Relaxed surfaces of CuC18O18N18K17 (C2)

Miller indices refer to the conventional cell with roughly a = 21.6 Å, b = 12.6 Å, c = 7.4 Å, beta = 90.3°. A slab's termination, or an adsorbate's site, needn't be the most stable one. Unless it was free, the lattice is the bulk crystal's, which may come from another functional.

A (20-1) slab (36 C, 2 Cu, 34 K, 36 N and 36 O atoms), relaxed in r2SCAN with the first 62 atoms held:
144
Lattice="13.0229 0 0 -6.5115 13.2539 0 0 0 27.1853" pbc="T T F"
C 7.355 0.92 11.518
N 6.002 1.005 11.525
N -0.563 5.133 11.477
C 7.395 9.714 11.604
N 6.046 9.789 11.685
K -2.763 6.848 11.798
K 3.847 2.64 11.961
K -5.799 13.215 12.039
O -2.474 13.228 12.03
C -1.189 4.123 12.118
N 1.536 4.149 12.06
K 3.746 6.009 12.126
Cu 0.626 8.677 12.11
O 4.117 8.677 12.11
C 5.394 8.677 12.11
N 8.115 8.677 12.11
K 3.746 11.344 12.094
C -1.189 13.23 12.101
K 7.224 4.138 12.18
O 10.549 4.125 12.189
N 1.536 13.205 12.159
K 10.359 1.459 12.259
K -2.763 10.505 12.421
N 6.046 7.564 12.534
C 7.395 7.639 12.615
N -0.51 3.094 12.694
C 0.844 3.18 12.701
N -0.563 12.22 12.743
C 0.794 12.26 12.802
O 8.017 6.678 13.209
O 1.505 2.286 13.356
O 1.409 11.378 13.493
O -1.553 8.601 13.692
N 0.461 7.569 13.759
O 5.077 12.944 13.949
O 5.262 3.907 14.045
C -0.867 7.622 14.119
O 2.483 6.631 14.318
C 1.221 6.618 14.429
K 2.759 9.264 14.549
C 5.718 11.981 14.516
N 7.072 12.026 14.52
C 5.821 2.98 14.741
K 2.775 0.409 14.847
K 9.354 4.752 14.811
N 7.165 2.991 14.891
N -1.475 6.675 14.872
K 5.851 6.559 14.98
C -5.297 10.965 15.066
O -4.015 10.965 15.066
K -0.751 10.965 15.066
N 4.999 10.965 15.066
K -0.661 2.118 15.152
N 0.653 5.685 15.24
N 5.037 2.001 15.26
K 2.842 3.925 15.32
K -3.736 8.268 15.284
C -0.69 5.697 15.391
C 5.718 9.95 15.616
N 7.072 9.905 15.611
K 2.759 12.666 15.583
C 7.732 2.058 15.702
O -1.386 3.986 8.159
O 5.031 8.437 8.387
O -1.249 12.666 8.382
C -0.741 2.995 8.608
N 0.619 3.017 8.588
K 2.789 4.587 8.8
C 5.694 7.443 8.808
N 7.052 7.497 8.814
C -0.694 11.682 8.948
K 5.468 1.923 9.012
K 9.243 0.092 9.103
C 1.27 1.937 9.065
N 11.567 1.946 9.15
O 2.557 1.95 9.132
K -0.918 6.343 9.054
K -3.808 9.054 9.069
N 0.648 11.676 9.119
K 5.744 10.78 9.183
N 4.997 6.355 9.282
C 7.719 6.413 9.274
O 9.004 6.44 9.332
N -1.474 10.629 9.362
N 0.617 0.817 9.51
C 12.289 0.904 9.605
K 9.455 3.785 9.587
K -3.55 12.595 9.607
C 5.735 5.32 9.737
N 7.087 5.279 9.702
K 2.837 8.127 9.805
C 1.204 10.709 9.869
O 2.467 10.691 10.003
C -0.873 9.661 10.076
O 5.15 13.187 10.199
O 5.108 4.311 10.259
O -1.554 8.642 10.432
N 0.445 9.712 10.474
O 1.395 5.934 10.653
O 8.014 1.808 10.85
O -5.007 10.662 10.983
C 0.79 5.075 11.391
O 8.989 2.083 15.875
C 5.624 1.056 16.023
O -1.243 4.773 16.096
O 5.077 8.99 16.194
N 6.976 1.078 16.309
O 4.921 0.127 16.525
O 1.4 10.582 16.696
O 1.472 1.998 17.026
O 7.955 6.308 16.954
N -0.584 9.675 17.343
C 0.774 9.652 17.326
N 5.913 5.462 17.467
K 3.591 7.025 17.487
C 0.845 0.995 17.564
N -0.508 1.065 17.641
C 7.262 5.419 17.58
K -2.775 11.313 17.713
O 3.949 4.365 17.793
O -2.508 8.571 17.813
K 0.844 4.459 17.937
C -1.218 8.597 17.872
N 1.5 8.678 17.921
O 4.081 13.148 17.928
C 5.211 4.419 17.997
N -4.947 13.196 18.004
C 5.36 13.162 18.005
Cu 7.332 1.197 18.143
K 7.46 8.791 18.114
K 10.162 2.431 18.223
K -2.703 6.015 18.197
K 3.659 10.575 18.205
N 7.925 4.47 18.303
N -0.558 7.555 18.434
N 6.007 12.057 18.427
K 3.722 1.691 18.47
C 0.801 7.632 18.467
C -5.661 12.118 18.483
N 5.81 3.429 18.704
C 7.15 3.488 18.82
O 1.468 6.678 18.974
O -5.017 11.134 18.952
O 7.759 2.495 19.428
